Relaxed structures from a DFT study of Zn on W's site in free-standing monolayer 2H-WSe2

They can include metastable forms and reference structures, such as a clean host or a free molecule. Learned potentials proposed many of the starting structures, and made any amorphous part.

A slab (Se72W35Zn, charge -2, net moment 2 μB), relaxed in rev-vdW-DF2:
108
Lattice="19.8263 0 0 -9.9132 17.1701 0 0 0 19" pbc="T T F"
Se 6.601 1.902 7.821
Se 9.913 1.904 7.819
Se 13.225 1.902 7.82
Se 0.001 2.043 7.824
Se -1.659 4.844 7.792
Se 1.659 4.844 7.792
Se 4.948 4.765 7.821
Se 8.257 4.763 7.823
Se 11.569 4.763 7.822
Se 14.878 4.765 7.821
Se 6.606 7.626 7.819
Se 9.913 7.625 7.82
Se 13.22 7.626 7.819
Se -3.307 7.651 7.816
Se 0 7.663 7.818
Se 3.307 7.651 7.816
Se -4.949 10.489 7.813
Se -1.649 10.501 7.814
Se 1.649 10.501 7.814
Se 4.949 10.489 7.813
Se 8.256 10.483 7.821
Se 11.57 10.483 7.821
Se -6.586 13.329 7.809
Se -3.294 13.345 7.819
Se 3.294 13.345 7.819
Se 6.586 13.329 7.809
Se 9.913 13.335 7.814
Se 0 13.352 7.813
Se -8.196 16.167 7.829
Se -4.909 16.192 7.793
Se -1.643 16.209 7.818
Se 1.643 16.209 7.817
Se 4.91 16.192 7.793
Se 8.197 16.168 7.832
Se 3.266 1.886 7.854
Se 16.56 1.886 7.854
Zn -0.001 0.035 9.494
W 4.95 2.857 9.5
W 8.259 2.852 9.5
W 11.567 2.853 9.499
W 14.876 2.857 9.499
W -1.661 2.999 9.5
W 1.661 3 9.501
W 6.602 5.72 9.5
W 9.913 5.718 9.499
W 13.224 5.72 9.499
W -3.303 5.754 9.499
W 0 5.764 9.5
W 3.303 5.754 9.5
W -4.956 8.591 9.499
W -1.655 8.605 9.5
W 1.654 8.605 9.5
W 4.956 8.591 9.499
W 8.258 8.575 9.499
W 11.569 8.575 9.499
W -6.587 11.433 9.499
W -3.298 11.439 9.499
W 3.298 11.44 9.499
W 6.586 11.433 9.499
W 9.913 11.434 9.499
W 0 11.452 9.499
W 8.24 14.221 9.498
W 11.586 14.222 9.498
W -4.937 14.301 9.499
W -1.643 14.301 9.5
W 1.643 14.301 9.499
W 4.937 14.301 9.499
W -6.525 17.097 9.499
W 6.525 17.098 9.499
W -3.29 17.155 9.5
W 0 17.166 9.499
W 3.29 17.155 9.499
Se 3.266 1.886 11.146
Se 16.56 1.886 11.146
Se 6.601 1.902 11.179
Se 9.913 1.904 11.18
Se 13.225 1.902 11.178
Se 0 2.043 11.176
Se -1.659 4.844 11.208
Se 1.659 4.844 11.208
Se 4.948 4.765 11.179
Se 8.258 4.763 11.176
Se 11.569 4.763 11.176
Se 14.878 4.765 11.178
Se 6.606 7.626 11.179
Se 9.913 7.625 11.178
Se 13.22 7.626 11.179
Se -3.308 7.651 11.183
Se 0 7.663 11.181
Se 3.307 7.651 11.183
Se -4.949 10.489 11.186
Se -1.649 10.501 11.185
Se 1.649 10.501 11.185
Se 4.949 10.489 11.186
Se 8.256 10.483 11.177
Se 11.57 10.483 11.177
Se -6.587 13.329 11.189
Se -3.294 13.345 11.18
Se 3.294 13.345 11.179
Se 6.586 13.329 11.189
Se 9.913 13.335 11.183
Se 0 13.352 11.186
Se -8.2 16.17 11.165
Se -4.91 16.192 11.206
Se -1.643 16.209 11.182
Se 1.643 16.209 11.181
Se 4.91 16.192 11.205
Se 8.2 16.169 11.163
